Relaxed crystal structures

VSbO5 (C2/c), relaxed in r2SCANh:
{"group": "C2/c", "cell": {"a": 7.081, "b": 8.591, "c": 7.187, "beta": 114.03}, "sites": [["V", "4e", 0, 0.3374, 0.25], ["Sb", "4a", 0, 0, 0], ["O", "4e", 0, 0.9236, 0.25], ["O", "8f", 0.0742, 0.2155, 0.1077], ["O", "8f", 0.2023, 0.449, 0.404]]}

ZrV3O9 (Cc), relaxed in r2SCAN+U:
{"group": "Cc", "cell": {"a": 8.839, "b": 10.36, "c": 7.857, "beta": 90.23}, "sites": [["Zr", "4a", 0.205, -0.0005, 0], ["V", "4a", 0.8331, -0.0038, 0.0447], ["V", "4a", 0.02, 0.2968, 0.0395], ["V", "4a", 0.0202, 0.7022, 0.9686], ["O", "4a", 0.0084, 0.1284, 0.025], ["O", "4a", 0.0083, 0.8701, 0.9856], ["O", "4a", 0.8713, 0.3626, 0.9421], ["O", "4a", 0.1829, 0.3639, 0.9745], ["O", "4a", 0.872, 0.6356, 0.0638], ["O", "4a", 0.1834, 0.6372, 0.0357], ["O", "4a", 0.0042, 0.339, 0.2533], ["O", "4a", 0.1911, 0.9634, 0.2522], ["O", "4a", 0.835, 0.9769, 0.2473]]}

TaVO5 (C2/c), relaxed in r2SCAN+U:
{"group": "C2/c", "cell": {"a": 7.793, "b": 7.816, "c": 7.512, "beta": 118.79}, "sites": [["V", "4e", 0, 0.3804, 0.25], ["Ta", "4a", 0, 0, 0], ["O", "4e", 0, 0.9423, 0.25], ["O", "8f", -0.0029, 0.2471, 0.0684], ["O", "8f", 0.2076, 0.5017, 0.3524]]}

VSbO5 (Pnma), relaxed in r2SCAN+U:
{"group": "Pnma", "cell": {"a": 11.808, "b": 5.502, "c": 6.882}, "sites": [["Sb", "4c", 0.0579, 0.25, 0.1588], ["V", "4c", 0.3445, 0.25, 0.968], ["O", "4a", 0, 0, 0], ["O", "4c", 0.2032, 0.25, 0.0172], ["O", "4c", 0.4186, 0.25, 0.1796], ["O", "8d", 0.1228, 0.4953, 0.3399]]}

VSbO5 (P212121), relaxed in r2SCAN+U:
{"group": "P2_12_12_1", "cell": {"a": 5.36, "b": 6.801, "c": 11.706}, "sites": [["V", "4a", 0.228, 0.2138, 0.344], ["Sb", "4a", 0.2543, 0.4055, 0.0572], ["O", "4a", 0.0548, 0.9451, 0.8935], ["O", "4a", 0.0648, 0.6169, 0.1377], ["O", "4a", 0.063, 0.7924, 0.4779], ["O", "4a", 0.2228, 0.7432, 0.7023], ["O", "4a", 0.2503, 0.5709, 0.917]]}
